Relaxed structures from a DFT study of Cr at the Σ7 (21-30)[0001] symmetric tilt grain boundary in hcp Ru

They can include metastable forms and reference structures, such as a clean host or a free molecule. Learned potentials proposed many of the starting structures, and made any amorphous part.

A periodic cell (CrRu107, net moment 2.3 μB), relaxed in r2SCAN with the first 16 atoms held:
108
Lattice="4.2623 7.1544 0 -4.2623 7.1544 0 0 0 24.4834" pbc="T T T"
Ru 1.066 2.713 0.559
Ru -1.065 4.311 0.594
Ru 1.066 9.867 0.559
Ru -1.065 11.465 0.594
Ru -3.196 7.284 0.99
Ru 1.066 7.285 0.99
Ru -1.065 8.839 1.774
Ru 3.197 8.84 1.774
Ru 1.066 2.329 22.514
Ru 1.066 9.484 22.514
Ru -1.065 6.449 23.426
Ru 3.197 6.448 23.426
Ru 1.066 4.989 23.677
Ru 1.066 12.144 23.677
Ru -1.065 8.812 23.876
Ru 3.197 8.812 23.876
Ru 1.066 4.816 2.067
Ru 1.066 11.97 2.067
Ru -1.065 6.302 2.337
Ru 3.197 6.302 2.338
Ru 1.066 2.238 3.127
Ru 1.066 9.393 3.127
Ru -1.065 3.787 3.3
Ru -1.066 10.941 3.3
Ru 1.066 6.85 3.83
Ru -3.196 6.85 3.829
Ru -1.065 8.368 4.285
Ru 3.198 8.367 4.285
Ru 1.067 4.298 4.772
Ru 1.066 11.453 4.772
Ru -1.065 5.84 5.031
Ru 3.198 5.84 5.032
Ru -3.196 8.887 5.735
Ru 1.066 8.886 5.735
Ru -1.065 3.267 5.98
Ru -1.065 10.42 5.984
Ru -3.197 6.352 6.515
Ru 1.066 6.352 6.515
Ru -1.065 7.877 6.919
Ru 3.197 7.876 6.917
Ru 1.066 3.797 7.44
Ru 1.065 10.951 7.44
Ru -1.065 5.329 7.667
Ru -1.065 12.482 7.67
Ru -3.197 8.406 8.396
Ru 1.066 8.406 8.395
Ru -1.065 2.78 8.671
Ru -1.065 9.937 8.671
Ru -3.197 5.847 9.104
Ru 1.068 5.847 9.104
Ru -1.065 7.361 9.542
Ru 3.197 7.365 9.546
Ru 1.074 3.278 10.146
Ru 1.058 10.432 10.146
Ru -1.065 4.831 10.267
Ru -1.066 11.995 10.285
Ru -3.18 7.878 11.152
Ru 1.05 7.878 11.152
Ru -1.065 2.223 11.38
Ru -1.066 9.362 11.426
Ru -3.191 5.508 11.633
Ru 1.06 5.509 11.633
Ru 1.056 2.845 12.834
Ru -1.065 4.445 12.801
Ru 1.076 9.999 12.834
Ru -1.065 11.626 12.822
Cr 3.198 7.106 12.969
Ru -1.066 7.03 13.221
Ru -3.173 5.487 14.022
Ru 1.043 5.487 14.022
Ru -1.065 2.32 14.316
Ru -1.065 9.499 14.309
Ru -3.184 7.987 14.587
Ru 1.053 7.986 14.587
Ru -1.065 4.913 15.377
Ru -1.065 12.08 15.379
Ru 1.067 3.371 15.545
Ru 1.064 10.525 15.545
Ru 3.197 7.449 16.126
Ru -1.065 7.46 16.083
Ru -3.192 5.945 16.537
Ru 1.062 5.944 16.538
Ru -1.065 2.859 17.016
Ru -1.065 10.026 17.014
Ru -3.192 8.48 17.278
Ru 1.063 8.48 17.278
Ru -1.065 5.43 17.99
Ru 3.197 5.428 17.994
Ru 1.065 3.894 18.235
Ru 1.068 11.049 18.235
Ru -1.066 7.966 18.761
Ru 3.197 7.965 18.751
Ru -3.193 6.442 19.17
Ru 1.063 6.442 19.17
Ru -1.065 3.366 19.693
Ru -1.065 10.519 19.691
Ru 1.065 1.834 19.914
Ru 1.067 8.988 19.914
Ru -1.065 5.913 20.646
Ru 3.197 5.913 20.647
Ru 1.066 4.385 20.919
Ru 1.066 11.54 20.919
Ru -1.065 8.474 21.35
Ru 3.197 8.472 21.35
Ru -3.196 6.958 21.799
Ru 1.066 6.958 21.799
Ru -1.065 3.902 22.401
Ru -1.065 11.056 22.402

A periodic cell (CrRu107, net moment 1.1 μB), relaxed in r2SCAN with the first 16 atoms held:
108
Lattice="4.2623 7.1544 0 -4.2623 7.1544 0 0 0 24.4834" pbc="T T T"
Ru 1.066 2.713 0.559
Ru -1.065 4.311 0.594
Ru 1.066 9.867 0.559
Ru -1.065 11.465 0.594
Ru -3.196 7.284 0.99
Ru 1.066 7.285 0.99
Ru -1.065 8.839 1.774
Ru 3.197 8.84 1.774
Ru 1.066 2.329 22.514
Ru 1.066 9.484 22.514
Ru -1.065 6.449 23.426
Ru 3.197 6.448 23.426
Ru 1.066 4.989 23.677
Ru 1.066 12.144 23.677
Ru -1.065 8.812 23.876
Ru 3.197 8.812 23.876
Ru 1.066 4.811 2.072
Ru 1.066 11.966 2.071
Ru -1.065 6.299 2.341
Ru 3.196 6.299 2.342
Ru 1.066 2.228 3.131
Ru 1.066 9.383 3.13
Ru -1.065 3.777 3.303
Ru -1.065 10.932 3.303
Ru -3.196 6.84 3.833
Ru 1.066 6.84 3.837
Ru -1.064 8.356 4.29
Ru 3.197 8.356 4.29
Ru 1.066 4.284 4.776
Ru 1.066 11.438 4.777
Ru -1.064 5.827 5.035
Ru 3.197 5.827 5.035
Ru -3.196 8.868 5.745
Ru 1.066 8.868 5.745
Ru -1.066 3.25 5.993
Ru -1.064 10.404 5.993
Ru -3.197 6.335 6.517
Ru 1.066 6.335 6.52
Ru -1.063 7.852 6.93
Ru 3.195 7.852 6.93
Ru 1.066 3.779 7.448
Ru 1.066 10.936 7.451
Ru -1.065 5.309 7.67
Ru -1.065 12.463 7.67
Ru -3.196 8.383 8.398
Ru 1.066 8.384 8.413
Ru -1.064 2.751 8.679
Ru -1.067 9.906 8.679
Ru -3.196 5.835 9.101
Ru 1.067 5.818 9.108
Ru -1.063 7.345 9.594
Ru 3.194 7.345 9.594
Ru 1.066 3.236 10.156
Ru 1.066 10.395 10.157
Ru -1.063 4.801 10.267
Ru -1.068 11.955 10.267
Cr -3.196 7.9 11.224
Ru 1.067 7.899 11.218
Ru -1.065 2.19 11.447
Ru -1.065 9.343 11.448
Ru -3.197 5.541 11.607
Ru 1.066 5.506 11.623
Ru 1.066 2.91 12.848
Ru -1.071 4.485 12.801
Ru 1.066 10.039 12.84
Ru -1.059 11.639 12.801
Ru -1.054 7.06 13.195
Ru 3.185 7.06 13.194
Ru -3.196 5.511 14.005
Ru 1.066 5.495 14.012
Ru -1.063 2.371 14.302
Ru -1.067 9.526 14.302
Ru -3.197 8.041 14.566
Ru 1.066 8.041 14.566
Ru -1.067 4.942 15.372
Ru -1.063 12.096 15.372
Ru 1.066 3.396 15.547
Ru 1.066 10.554 15.539
Ru -1.064 7.485 16.063
Ru 3.197 7.485 16.063
Ru -3.196 5.968 16.525
Ru 1.066 5.968 16.526
Ru -1.066 2.883 17.015
Ru -1.064 10.037 17.015
Ru -3.196 8.494 17.27
Ru 1.066 8.494 17.269
Ru -1.065 5.448 17.98
Ru 3.197 5.448 17.98
Ru 1.066 3.914 18.23
Ru 1.066 11.069 18.229
Ru -1.065 7.98 18.752
Ru 3.197 7.98 18.752
Ru -3.196 6.456 19.164
Ru 1.066 6.456 19.165
Ru -1.066 3.379 19.684
Ru -1.065 10.533 19.684
Ru 1.066 1.848 19.907
Ru 1.066 9.003 19.908
Ru -1.065 5.922 20.642
Ru 3.197 5.922 20.641
Ru 1.066 4.392 20.917
Ru 1.066 11.547 20.917
Ru -1.065 8.483 21.344
Ru 3.198 8.483 21.344
Ru -3.196 6.964 21.795
Ru 1.066 6.964 21.795
Ru -1.065 3.905 22.401
Ru -1.065 11.059 22.401

A slab (CrRu107, net moment 6.6 μB), relaxed in r2SCAN with the first 16 atoms held:
108
Lattice="4.2623 7.1544 0 -4.2623 7.1544 0 0 0 36.46" pbc="T T F"
Ru 1.067 2.347 16.278
Ru 1.067 9.502 16.278
Ru -1.064 6.462 17.182
Ru 3.198 6.462 17.182
Ru 1.067 4.999 17.436
Ru 1.067 12.153 17.436
Ru -1.064 8.826 17.639
Ru 3.198 8.826 17.639
Ru 1.067 2.718 18.807
Ru -1.064 4.32 18.838
Ru 1.067 9.873 18.807
Ru -1.064 11.473 18.838
Ru -3.195 7.293 19.244
Ru 1.067 7.293 19.244
Ru -1.064 8.841 20.022
Ru 3.198 8.842 20.022
Ru -1.119 4.457 6.515
Ru -1.009 11.611 6.515
Cr 1.067 2.82 6.694
Ru 1.067 10.001 6.75
Ru -1.058 6.935 7.327
Ru 3.192 6.935 7.327
Ru 1.067 5.411 7.566
Ru -3.195 5.457 7.586
Ru -1.073 2.351 8.138
Ru -1.054 9.505 8.138
Ru -3.195 7.991 8.443
Ru 1.067 7.987 8.427
Ru -1.065 4.931 9.028
Ru -1.062 12.085 9.028
Ru 1.067 3.414 9.327
Ru 1.067 10.557 9.308
Ru -1.06 7.465 9.901
Ru 3.195 7.465 9.901
Ru 1.067 5.945 10.216
Ru -3.195 5.953 10.225
Ru -1.065 2.871 10.796
Ru -1.062 10.026 10.796
Ru -3.195 8.492 11.06
Ru 1.067 8.492 11.068
Ru -1.064 5.436 11.725
Ru 3.199 5.435 11.725
Ru 1.067 3.901 11.981
Ru 1.067 11.061 11.988
Ru -1.064 7.976 12.538
Ru 3.199 7.976 12.538
Ru -3.195 6.45 12.914
Ru 1.067 6.452 12.912
Ru -1.064 3.384 13.449
Ru -1.064 10.538 13.449
Ru 1.067 1.851 13.685
Ru 1.067 9.003 13.683
Ru -1.064 5.926 14.39
Ru 3.198 5.926 14.39
Ru 1.067 4.4 14.68
Ru 1.067 11.556 14.684
Ru -1.064 8.486 15.118
Ru 3.198 8.486 15.118
Ru -3.195 6.969 15.553
Ru 1.067 6.969 15.551
Ru -1.064 3.915 16.166
Ru -1.064 11.069 16.166
Ru 1.067 4.815 20.315
Ru 1.067 11.97 20.316
Ru -1.064 6.302 20.596
Ru 3.198 6.302 20.596
Ru 1.067 2.237 21.374
Ru 1.067 9.391 21.374
Ru -1.064 3.786 21.546
Ru -1.064 10.94 21.546
Ru -3.195 6.846 22.091
Ru 1.067 6.846 22.091
Ru -1.064 8.363 22.531
Ru 3.198 8.363 22.531
Ru 1.067 4.297 23.026
Ru 1.067 11.451 23.026
Ru -1.064 5.836 23.304
Ru 3.198 5.836 23.304
Ru -3.195 8.879 23.977
Ru 1.067 8.879 23.977
Ru -1.064 3.267 24.227
Ru -1.064 10.421 24.227
Ru -3.195 6.34 24.779
Ru 1.067 6.34 24.78
Ru -1.064 7.862 25.15
Ru 3.198 7.862 25.15
Ru 1.067 3.785 25.695
Ru 1.067 10.94 25.695
Ru -1.064 5.311 25.962
Ru -1.064 12.465 25.962
Ru -3.195 8.411 26.614
Ru 1.067 8.411 26.614
Ru -1.064 2.786 26.909
Ru -1.064 9.941 26.909
Ru -3.195 5.828 27.438
Ru 1.067 5.828 27.438
Ru -1.064 7.342 27.794
Ru 3.198 7.342 27.794
Ru 1.067 3.289 28.35
Ru 1.067 10.443 28.35
Ru -1.064 4.815 28.643
Ru -1.064 11.969 28.643
Ru -3.195 7.734 29.193
Ru 1.067 7.734 29.193
Ru -1.064 2.222 29.444
Ru -1.064 9.376 29.444
Ru -3.195 5.502 29.959
Ru 1.067 5.502 29.959

A slab (CrRu107, net moment 6 μB), relaxed in r2SCAN with the first 16 atoms held:
108
Lattice="4.2623 7.1544 0 -4.2623 7.1544 0 0 0 36.46" pbc="T T F"
Ru 1.067 2.347 16.278
Ru 1.067 9.502 16.278
Ru -1.064 6.462 17.182
Ru 3.198 6.462 17.182
Ru 1.067 4.999 17.436
Ru 1.067 12.153 17.436
Ru -1.064 8.826 17.639
Ru 3.198 8.826 17.639
Ru 1.067 2.718 18.807
Ru -1.064 4.32 18.838
Ru 1.067 9.873 18.807
Ru -1.064 11.473 18.838
Ru -3.195 7.293 19.244
Ru 1.067 7.293 19.244
Ru -1.064 8.841 20.022
Ru 3.198 8.842 20.022
Ru -1.064 4.453 6.507
Ru -1.064 11.591 6.567
Ru 1.04 2.877 6.763
Ru 1.094 10.031 6.763
Ru -1.064 6.94 7.329
Ru 3.198 6.903 7.357
Ru -3.207 5.43 7.595
Ru 1.079 5.429 7.595
Ru -1.064 9.507 8.13
Ru -1.064 2.341 8.154
Ru -3.192 8.003 8.441
Ru 1.064 8.003 8.441
Ru -1.064 4.936 9.033
Cr -1.064 12.097 9.031
Ru 1.072 3.416 9.303
Ru 1.062 10.571 9.303
Ru -1.064 7.47 9.899
Ru 3.198 7.465 9.898
Ru -3.2 5.946 10.216
Ru 1.072 5.946 10.216
Ru -1.064 2.876 10.803
Ru -1.064 10.039 10.793
Ru -3.193 8.493 11.069
Ru 1.065 8.493 11.069
Ru -1.064 5.435 11.723
Ru 3.198 5.434 11.718
Ru 1.068 3.909 11.989
Ru 1.066 11.064 11.989
Ru -1.064 7.98 12.537
Ru 3.198 7.978 12.541
Ru -3.196 6.455 12.909
Ru 1.067 6.455 12.909
Ru -1.064 3.387 13.45
Ru -1.064 10.539 13.449
Ru 1.067 1.853 13.683
Ru 1.067 9.007 13.683
Ru -1.064 5.928 14.389
Ru 3.198 5.928 14.385
Ru 1.067 4.403 14.683
Ru 1.067 11.557 14.683
Ru -1.064 8.486 15.117
Ru 3.198 8.488 15.117
Ru -3.196 6.97 15.551
Ru 1.067 6.97 15.551
Ru -1.064 3.916 16.168
Ru -1.064 11.07 16.168
Ru 1.067 4.814 20.317
Ru 1.067 11.969 20.317
Ru -1.064 6.302 20.596
Ru 3.198 6.302 20.596
Ru 1.067 2.236 21.374
Ru 1.067 9.391 21.374
Ru -1.064 3.785 21.547
Ru -1.064 10.939 21.547
Ru -3.195 6.845 22.092
Ru 1.067 6.845 22.091
Ru -1.064 8.363 22.531
Ru 3.198 8.363 22.531
Ru 1.067 4.296 23.026
Ru 1.067 11.451 23.026
Ru -1.064 5.835 23.305
Ru 3.198 5.835 23.305
Ru -3.195 8.878 23.978
Ru 1.067 8.878 23.977
Ru -1.064 3.266 24.227
Ru -1.064 10.421 24.228
Ru -3.195 6.339 24.78
Ru 1.067 6.339 24.78
Ru -1.064 7.861 25.15
Ru 3.198 7.861 25.15
Ru 1.067 3.784 25.695
Ru 1.067 10.938 25.695
Ru -1.064 5.31 25.962
Ru -1.064 12.464 25.962
Ru -3.195 8.41 26.614
Ru 1.067 8.41 26.614
Ru -1.064 2.785 26.909
Ru -1.064 9.94 26.909
Ru -3.195 5.826 27.438
Ru 1.067 5.826 27.438
Ru -1.064 7.34 27.795
Ru 3.198 7.34 27.795
Ru 1.067 3.287 28.351
Ru 1.067 10.442 28.351
Ru -1.064 4.814 28.643
Ru -1.064 11.968 28.643
Ru -3.195 7.732 29.194
Ru 1.067 7.732 29.194
Ru -1.064 2.22 29.444
Ru -1.064 9.374 29.444
Ru -3.195 5.502 29.959
Ru 1.067 5.502 29.959

A slab (CrRu107, net moment 6.2 μB), relaxed in r2SCAN with the first 16 atoms held:
108
Lattice="4.2623 7.1544 0 -4.2623 7.1544 0 0 0 36.46" pbc="T T F"
Ru 1.067 2.347 16.278
Ru 1.067 9.502 16.278
Ru -1.064 6.462 17.182
Ru 3.198 6.462 17.182
Ru 1.067 4.999 17.436
Ru 1.067 12.153 17.436
Ru -1.064 8.826 17.639
Ru 3.198 8.826 17.639
Ru 1.067 2.718 18.807
Ru -1.064 4.32 18.838
Ru 1.067 9.873 18.807
Ru -1.064 11.473 18.838
Ru -3.195 7.293 19.244
Ru 1.067 7.293 19.244
Ru -1.064 8.841 20.022
Ru 3.198 8.842 20.022
Ru -1.064 4.463 6.49
Cr -1.064 11.599 6.464
Ru 1.006 2.87 6.77
Ru 1.128 10.024 6.77
Ru -1.064 6.937 7.317
Ru 3.198 6.958 7.327
Ru -3.197 5.424 7.579
Ru 1.069 5.424 7.579
Ru -1.064 9.507 8.128
Ru -1.064 2.336 8.168
Ru -3.186 8.007 8.439
Ru 1.057 8.007 8.439
Ru -1.064 4.934 9.028
Ru -1.064 12.086 9.043
Ru 1.065 3.41 9.3
Ru 1.069 10.565 9.3
Ru -1.064 7.472 9.897
Ru 3.198 7.463 9.893
Ru -3.195 5.949 10.217
Ru 1.067 5.949 10.217
Ru -1.064 2.878 10.806
Ru -1.064 10.029 10.789
Ru -3.195 8.493 11.069
Ru 1.067 8.493 11.069
Ru -1.064 5.439 11.718
Ru 3.198 5.437 11.716
Ru 1.067 3.909 11.991
Ru 1.067 11.063 11.991
Ru -1.064 7.978 12.539
Ru 3.198 7.979 12.539
Ru -3.196 6.456 12.908
Ru 1.068 6.456 12.908
Ru -1.064 3.386 13.451
Ru -1.064 10.541 13.452
Ru 1.068 1.853 13.683
Ru 1.066 9.008 13.683
Ru -1.064 5.929 14.39
Ru 3.198 5.927 14.386
Ru 1.066 4.404 14.683
Ru 1.068 11.558 14.683
Ru -1.064 8.488 15.116
Ru 3.198 8.489 15.116
Ru -3.196 6.97 15.55
Ru 1.068 6.97 15.55
Ru -1.064 3.916 16.168
Ru -1.064 11.071 16.166
Ru 1.067 4.814 20.317
Ru 1.067 11.969 20.317
Ru -1.064 6.302 20.596
Ru 3.198 6.302 20.596
Ru 1.067 2.236 21.374
Ru 1.067 9.39 21.374
Ru -1.064 3.785 21.547
Ru -1.064 10.939 21.547
Ru -3.195 6.845 22.091
Ru 1.067 6.845 22.091
Ru -1.064 8.362 22.531
Ru 3.198 8.363 22.531
Ru 1.067 4.296 23.026
Ru 1.067 11.45 23.026
Ru -1.064 5.835 23.305
Ru 3.198 5.835 23.304
Ru -3.195 8.877 23.977
Ru 1.067 8.877 23.977
Ru -1.064 3.266 24.227
Ru -1.064 10.42 24.227
Ru -3.196 6.339 24.78
Ru 1.067 6.339 24.78
Ru -1.064 7.86 25.15
Ru 3.198 7.86 25.15
Ru 1.067 3.784 25.695
Ru 1.067 10.938 25.695
Ru -1.064 5.31 25.962
Ru -1.064 12.464 25.962
Ru -3.195 8.41 26.614
Ru 1.067 8.41 26.614
Ru -1.064 2.785 26.909
Ru -1.064 9.939 26.909
Ru -3.196 5.826 27.438
Ru 1.067 5.826 27.438
Ru -1.064 7.34 27.794
Ru 3.198 7.34 27.795
Ru 1.067 3.287 28.351
Ru 1.067 10.442 28.351
Ru -1.064 4.814 28.643
Ru -1.064 11.968 28.643
Ru -3.195 7.732 29.194
Ru 1.066 7.732 29.194
Ru -1.064 2.22 29.443
Ru -1.064 9.374 29.444
Ru -3.195 5.501 29.959
Ru 1.066 5.501 29.959

A slab (CrRu107, net moment 8.6 μB), relaxed in r2SCAN with the first 16 atoms held:
108
Lattice="4.2623 7.1544 0 -4.2623 7.1544 0 0 0 36.46" pbc="T T F"
Ru 1.067 2.347 16.278
Ru 1.067 9.502 16.278
Ru -1.064 6.462 17.182
Ru 3.198 6.462 17.182
Ru 1.067 4.999 17.436
Ru 1.067 12.153 17.436
Ru -1.064 8.826 17.639
Ru 3.198 8.826 17.639
Ru 1.067 2.718 18.807
Ru -1.064 4.32 18.838
Ru 1.067 9.873 18.807
Ru -1.064 11.473 18.838
Ru -3.195 7.293 19.244
Ru 1.067 7.293 19.244
Ru -1.064 8.841 20.022
Ru 3.198 8.842 20.022
Ru -1.064 4.426 6.508
Ru -1.064 11.563 6.532
Ru 1.057 2.888 6.77
Ru 1.077 10.043 6.77
Ru -1.064 6.918 7.331
Cr 3.198 6.986 7.256
Ru -3.198 5.457 7.587
Ru 1.069 5.457 7.587
Ru -1.064 9.484 8.132
Ru -1.064 2.343 8.157
Ru -3.197 7.997 8.416
Ru 1.069 7.997 8.416
Ru -1.064 4.935 9.03
Ru -1.064 12.102 9.041
Ru 1.072 3.416 9.306
Ru 1.062 10.57 9.306
Ru -1.064 7.458 9.895
Ru 3.198 7.462 9.919
Ru -3.2 5.947 10.221
Ru 1.072 5.947 10.221
Ru -1.064 2.875 10.798
Ru -1.064 10.038 10.791
Ru -3.191 8.495 11.062
Ru 1.063 8.495 11.062
Ru -1.064 5.441 11.723
Ru 3.198 5.438 11.725
Ru 1.064 3.91 11.992
Ru 1.069 11.064 11.992
Ru -1.064 7.981 12.537
Ru 3.198 7.981 12.534
Ru -3.194 6.457 12.91
Ru 1.066 6.457 12.91
Ru -1.064 10.54 13.449
Ru -1.064 3.388 13.453
Ru 1.067 1.854 13.681
Ru 1.067 9.008 13.681
Ru -1.064 5.929 14.391
Ru 3.198 5.929 14.395
Ru 1.068 4.404 14.684
Ru 1.066 11.558 14.684
Ru -1.064 8.492 15.115
Ru 3.198 8.488 15.113
Ru -3.194 6.972 15.551
Ru 1.065 6.972 15.552
Ru -1.064 3.916 16.166
Ru -1.064 11.07 16.166
Ru 1.067 4.814 20.317
Ru 1.067 11.969 20.317
Ru -1.064 6.302 20.596
Ru 3.198 6.302 20.596
Ru 1.067 2.235 21.374
Ru 1.067 9.39 21.374
Ru -1.064 3.785 21.547
Ru -1.064 10.939 21.547
Ru -3.195 6.845 22.092
Ru 1.067 6.845 22.092
Ru -1.064 8.362 22.531
Ru 3.198 8.362 22.531
Ru 1.067 4.296 23.027
Ru 1.067 11.45 23.027
Ru -1.064 5.835 23.305
Ru 3.198 5.835 23.305
Ru -3.196 8.877 23.978
Ru 1.067 8.877 23.978
Ru -1.064 3.266 24.227
Ru -1.064 10.42 24.228
Ru -3.196 6.338 24.78
Ru 1.067 6.338 24.78
Ru -1.064 7.86 25.15
Ru 3.198 7.86 25.151
Ru 1.067 3.783 25.696
Ru 1.067 10.938 25.696
Ru -1.064 5.309 25.962
Ru -1.064 12.463 25.962
Ru -3.195 8.409 26.615
Ru 1.066 8.409 26.615
Ru -1.064 2.784 26.909
Ru -1.064 9.939 26.909
Ru -3.195 5.826 27.438
Ru 1.067 5.825 27.438
Ru -1.064 7.34 27.795
Ru 3.198 7.339 27.794
Ru 1.067 3.287 28.351
Ru 1.067 10.441 28.351
Ru -1.064 4.812 28.642
Ru -1.064 11.968 28.645
Ru -3.196 7.731 29.194
Ru 1.067 7.731 29.194
Ru -1.064 2.219 29.444
Ru -1.064 9.374 29.444
Ru -3.194 5.501 29.96
Ru 1.065 5.501 29.96

A slab (CrRu107, net moment 4.5 μB), relaxed in r2SCAN with the first 16 atoms held:
108
Lattice="4.2623 7.1544 0 -4.2623 7.1544 0 0 0 36.46" pbc="T T F"
Ru 1.067 2.347 16.278
Ru 1.067 9.502 16.278
Ru -1.064 6.462 17.182
Ru 3.198 6.462 17.182
Ru 1.067 4.999 17.436
Ru 1.067 12.153 17.436
Ru -1.064 8.826 17.639
Ru 3.198 8.826 17.639
Ru 1.067 2.718 18.807
Ru -1.064 4.32 18.838
Ru 1.067 9.873 18.807
Ru -1.064 11.473 18.838
Ru -3.195 7.293 19.244
Ru 1.067 7.293 19.244
Ru -1.064 8.841 20.022
Ru 3.198 8.842 20.022
Ru -1.064 4.427 6.498
Ru -1.064 11.585 6.511
Ru 1.059 2.876 6.763
Ru 1.075 10.03 6.763
Cr 3.198 6.972 7.242
Ru -1.064 6.927 7.328
Ru -3.198 5.443 7.584
Ru 1.069 5.443 7.584
Ru -1.064 9.497 8.131
Ru -1.064 2.351 8.157
Ru -3.19 7.998 8.431
Ru 1.062 7.997 8.431
Ru -1.064 4.934 9.033
Ru -1.064 12.097 9.043
Ru 1.072 3.414 9.305
Ru 1.062 10.568 9.305
Ru -1.064 7.463 9.898
Ru 3.198 7.462 9.919
Ru -3.198 5.952 10.22
Ru 1.07 5.952 10.22
Ru -1.064 2.875 10.797
Ru -1.064 10.036 10.796
Ru -3.192 8.493 11.065
Ru 1.064 8.493 11.065
Ru -1.064 5.442 11.723
Ru 3.198 5.438 11.722
Ru 1.065 3.91 11.992
Ru 1.069 11.064 11.992
Ru -1.064 7.981 12.537
Ru 3.198 7.981 12.532
Ru -3.194 6.457 12.909
Ru 1.066 6.457 12.909
Ru -1.064 3.388 13.454
Ru -1.064 10.54 13.451
Ru 1.066 1.855 13.682
Ru 1.068 9.009 13.682
Ru -1.064 5.929 14.392
Ru 3.198 5.929 14.394
Ru 1.068 4.404 14.684
Ru 1.066 11.558 14.684
Ru -1.064 8.49 15.116
Ru 3.198 8.487 15.114
Ru -3.195 6.972 15.552
Ru 1.066 6.972 15.552
Ru -1.064 3.916 16.166
Ru -1.064 11.071 16.166
Ru 1.067 4.814 20.317
Ru 1.067 11.969 20.317
Ru -1.064 6.302 20.596
Ru 3.198 6.302 20.596
Ru 1.067 2.236 21.374
Ru 1.067 9.39 21.374
Ru -1.064 3.785 21.547
Ru -1.064 10.939 21.547
Ru -3.195 6.845 22.091
Ru 1.067 6.845 22.091
Ru -1.064 8.362 22.531
Ru 3.198 8.362 22.531
Ru 1.067 4.296 23.026
Ru 1.067 11.45 23.026
Ru -1.064 5.835 23.305
Ru 3.198 5.835 23.305
Ru -3.195 8.877 23.978
Ru 1.067 8.877 23.978
Ru -1.064 3.266 24.227
Ru -1.064 10.42 24.227
Ru -3.195 6.338 24.78
Ru 1.067 6.338 24.78
Ru -1.064 7.86 25.15
Ru 3.198 7.86 25.15
Ru 1.067 3.783 25.695
Ru 1.067 10.938 25.695
Ru -1.064 5.309 25.962
Ru -1.064 12.463 25.962
Ru -3.195 8.409 26.614
Ru 1.067 8.409 26.614
Ru -1.064 2.785 26.909
Ru -1.064 9.939 26.909
Ru -3.195 5.826 27.438
Ru 1.067 5.826 27.438
Ru -1.064 7.34 27.795
Ru 3.198 7.34 27.795
Ru 1.067 3.287 28.351
Ru 1.067 10.442 28.351
Ru -1.064 4.813 28.643
Ru -1.064 11.968 28.644
Ru -3.195 7.731 29.194
Ru 1.067 7.731 29.194
Ru -1.064 2.22 29.444
Ru -1.064 9.374 29.444
Ru -3.196 5.501 29.958
Ru 1.067 5.501 29.958
